Relaxed surfaces of Cd2ZnSe3 (Cmc21)

Miller indices refer to the conventional cell with roughly a = 12.6 Å, b = 7.2 Å, c = 6.8 Å. A slab's termination, or an adsorbate's site, needn't be the most stable one. Unless it was free, the lattice is the bulk crystal's, which may come from another functional.

A (110) slab (8 Cd, 12 Se and 4 Zn atoms), relaxed in r2SCAN+rVV10:
24
Lattice="6.8556 0 0 0 7.2814 0 0 0 25.1419" pbc="T T F"
Se 2.677 1.213 7.111
Se 5.862 5.903 7.052
Cd 0.251 0.741 7.803
Zn 3.69 6.468 7.793
Cd 3.363 2.405 9.339
Cd 6.764 4.881 9.287
Se 2.584 4.954 9.31
Se 6.021 2.355 9.563
Se 6.018 6.199 11.486
Zn 6.797 1.242 11.606
Se 2.404 1.313 11.583
Cd 3.364 6.125 11.567
Zn 3.369 2.403 13.536
Se 5.832 2.332 13.559
Cd 6.792 4.801 13.575
Se 2.59 4.727 13.656
Se 2.593 1.289 15.579
Cd 6.791 1.24 15.803
Se 6.012 5.972 15.831
Cd 3.337 6.046 15.855
Cd 3.679 2.904 17.338
Zn 0.262 4.458 17.349
Se 6.105 2.431 18.031
Se 2.434 5.023 18.09

A (100) slab (8 Cd, 12 Se and 4 Zn atoms), relaxed in r2SCAN+rVV10 with the first 8 atoms held:
24
Lattice="6.8556 0 0 0 7.2854 0 0 0 25.0037" pbc="T T F"
Cd 0.006 2.402 11.436
Cd 3.434 4.883 11.436
Se 2.649 2.361 11.509
Se 6.077 4.924 11.509
Se 5.879 1.071 13.495
Zn 3.427 1.171 13.495
Zn 6.855 6.114 13.495
Se 2.451 6.215 13.495
Se 2.498 2.48 7.046
Se 5.925 4.805 7.046
Zn 0.26 2.874 7.712
Zn 3.688 4.411 7.712
Cd 3.4 1.275 9.191
Se 6.07 1.277 9.178
Se 2.642 6.008 9.178
Cd 6.828 6.01 9.191
Se 2.635 2.35 15.48
Se 6.062 4.935 15.48
Cd 6.817 2.387 15.621
Cd 3.389 4.899 15.621
Cd 3.774 0.794 17.26
Cd 0.347 6.491 17.26
Se 6.152 1.438 17.974
Se 2.724 5.847 17.974

A (010) slab (12 Cd, 18 Se and 6 Zn atoms), relaxed in r2SCAN+rVV10:
36
Lattice="6.8556 0 0 0 12.6094 0 0 0 23.1663" pbc="T T F"
Se 5.91 0 6.992
Se 6.155 4.328 7.143
Se 6.155 8.282 7.143
Zn 3.787 0 7.93
Cd 3.771 4.226 7.981
Cd 3.771 8.383 7.981
Cd 6.714 2.076 8.374
Zn 6.714 6.305 8.43
Cd 6.714 10.533 8.374
Se 2.563 1.976 8.54
Se 2.563 10.633 8.54
Se 2.377 6.305 8.727
Se 5.788 6.305 10.745
Se 5.993 1.985 10.964
Zn 3.328 6.305 11.009
Se 5.993 10.624 10.964
Cd 3.339 2.054 11.099
Cd 3.339 10.555 11.099
Cd 6.767 4.251 12.067
Cd 6.767 8.359 12.067
Zn 6.755 0 12.158
Se 2.565 4.32 12.202
Se 2.565 8.29 12.202
Se 2.36 0 12.421
Se 5.804 0 14.439
Se 5.991 4.329 14.626
Se 5.991 8.281 14.626
Zn 3.286 0 14.736
Cd 3.286 4.229 14.792
Cd 3.286 8.381 14.792
Cd 0.343 2.079 15.185
Zn 0.359 6.305 15.236
Cd 0.343 10.531 15.185
Se 2.727 1.977 16.023
Se 2.727 10.632 16.023
Se 2.482 6.305 16.174

A (310) slab (12 Cd, 18 Se and 6 Zn atoms), relaxed in r2SCAN+rVV10:
36
Lattice="6.8556 0 0 0 12.6163 0 0 0 23.1429" pbc="T T F"
Se 2.737 4.194 6.949
Se 2.736 12.489 7.135
Se 2.477 8.533 7.172
Cd 0.399 4.233 7.905
Zn 0.301 8.458 7.992
Cd 0.35 12.515 7.974
Cd 3.307 2.094 8.418
Cd 3.288 6.34 8.356
Zn 3.271 10.479 8.379
Se 5.99 6.427 8.534
Se 5.81 10.379 8.519
Se 5.996 2.095 8.72
Se 2.536 10.519 10.748
Se 2.381 2.231 10.945
Se 2.562 6.176 10.943
Cd 6.741 10.507 11.03
Zn 6.773 2.137 11.058
Cd 6.765 6.258 11.089
Cd 3.337 0.043 12.053
Zn 3.345 4.164 12.085
Cd 3.313 8.411 12.113
Se 5.99 0.125 12.2
Se 5.808 4.07 12.198
Se 5.964 8.399 12.395
Se 2.568 4.207 14.423
Se 2.382 8.538 14.624
Se 2.562 12.49 14.609
Cd 6.735 4.208 14.725
Zn 6.698 8.439 14.764
Cd 6.716 12.578 14.787
Cd 3.827 2.068 15.238
Cd 3.778 6.402 15.169
Zn 3.729 10.46 15.151
Se 6.164 6.429 16.008
Se 5.905 10.384 15.971
Se 6.165 2.107 16.193
